Relaxed structures: Ni3GaC

In Ni3GaC, a fraction x of the C atoms was replaced by B. Every composition used one cell of 15 atoms with 3 of these sites, and the atoms and the lattice relaxed.

Ni3GaC (R-3m), relaxed in r2SCAN:
{"group": "R-3m", "cell": {"a": 5.297, "c": 6.485}, "sites": [["C", "3b", 0, 0, 0.5], ["Ga", "3a", 0, 0, 0], ["Ni", "9e", 0, 0.5, 0]]}

Ni3GaC (R-3m), relaxed in PBEsol:
{"group": "R-3m", "cell": {"a": 5.28, "c": 6.465}, "sites": [["C", "3b", 0, 0, 0.5], ["Ga", "3a", 0, 0, 0], ["Ni", "9e", 0, 0.5, 0]]}

Ni3GaC (R-3m), relaxed in HSE06:
{"group": "R-3m", "cell": {"a": 5.286, "c": 6.466}, "sites": [["C", "3b", 0, 0, 0.5], ["Ga", "3a", 0, 0, 0], ["Ni", "9e", 0, 0.5, 0]]}

Ni9Ga3BC2 (P-3m1), unstable to distortion according to a learned potential, relaxed in PBEsol:
{"group": "P-3m1", "cell": {"a": 5.292, "c": 6.511}, "sites": [["B", "1a", 0, 0, 0], ["C", "2d", "1/3", "2/3", 0.6626], ["Ga", "1b", 0, 0, 0.5], ["Ga", "2d", "1/3", "2/3", 0.1601], ["Ni", "3f", 0, 0.5, 0.5], ["Ni", "6i", 0.1682, 0.3364, 0.8274]]}

Ni9Ga3BC2 (P-3m1), unstable to distortion according to a learned potential, relaxed in HSE06:
{"group": "P-3m1", "cell": {"a": 5.298, "c": 6.511}, "sites": [["B", "1a", 0, 0, 0], ["C", "2d", "1/3", "2/3", 0.6628], ["Ga", "1b", 0, 0, 0.5], ["Ga", "2d", "1/3", "2/3", 0.161], ["Ni", "3f", 0, 0.5, 0.5], ["Ni", "6i", 0.1687, 0.3374, 0.8281]]}

Ni9Ga3B2C (P-3m1), unstable to distortion according to a learned potential, relaxed in PBEsol:
{"group": "P-3m1", "cell": {"a": 5.309, "c": 6.534}, "sites": [["B", "2d", "1/3", "2/3", 0.1698], ["C", "1b", 0, 0, 0.5], ["Ga", "1a", 0, 0, 0], ["Ga", "2d", "1/3", "2/3", 0.6724], ["Ni", "3e", 0, 0.5, 0], ["Ni", "6i", 0.1648, 0.3296, 0.3381]]}

Ni9Ga3B2C (P-3m1), unstable to distortion according to a learned potential, relaxed in HSE06:
{"group": "P-3m1", "cell": {"a": 5.312, "c": 6.543}, "sites": [["B", "2d", "1/3", "2/3", 0.1695], ["C", "1b", 0, 0, 0.5], ["Ga", "1a", 0, 0, 0], ["Ga", "2d", "1/3", "2/3", 0.6716], ["Ni", "3e", 0, 0.5, 0], ["Ni", "6i", 0.1644, 0.3288, 0.3378]]}

Ni3GaB (R-3m), relaxed in r2SCAN:
{"group": "R-3m", "cell": {"a": 5.341, "c": 6.557}, "sites": [["B", "3b", 0, 0, 0.5], ["Ga", "3a", 0, 0, 0], ["Ni", "9e", 0, 0.5, 0]]}

Ni3GaB (R-3m), relaxed in PBEsol:
{"group": "R-3m", "cell": {"a": 5.329, "c": 6.542}, "sites": [["B", "3b", 0, 0, 0.5], ["Ga", "3a", 0, 0, 0], ["Ni", "9e", 0, 0.5, 0]]}
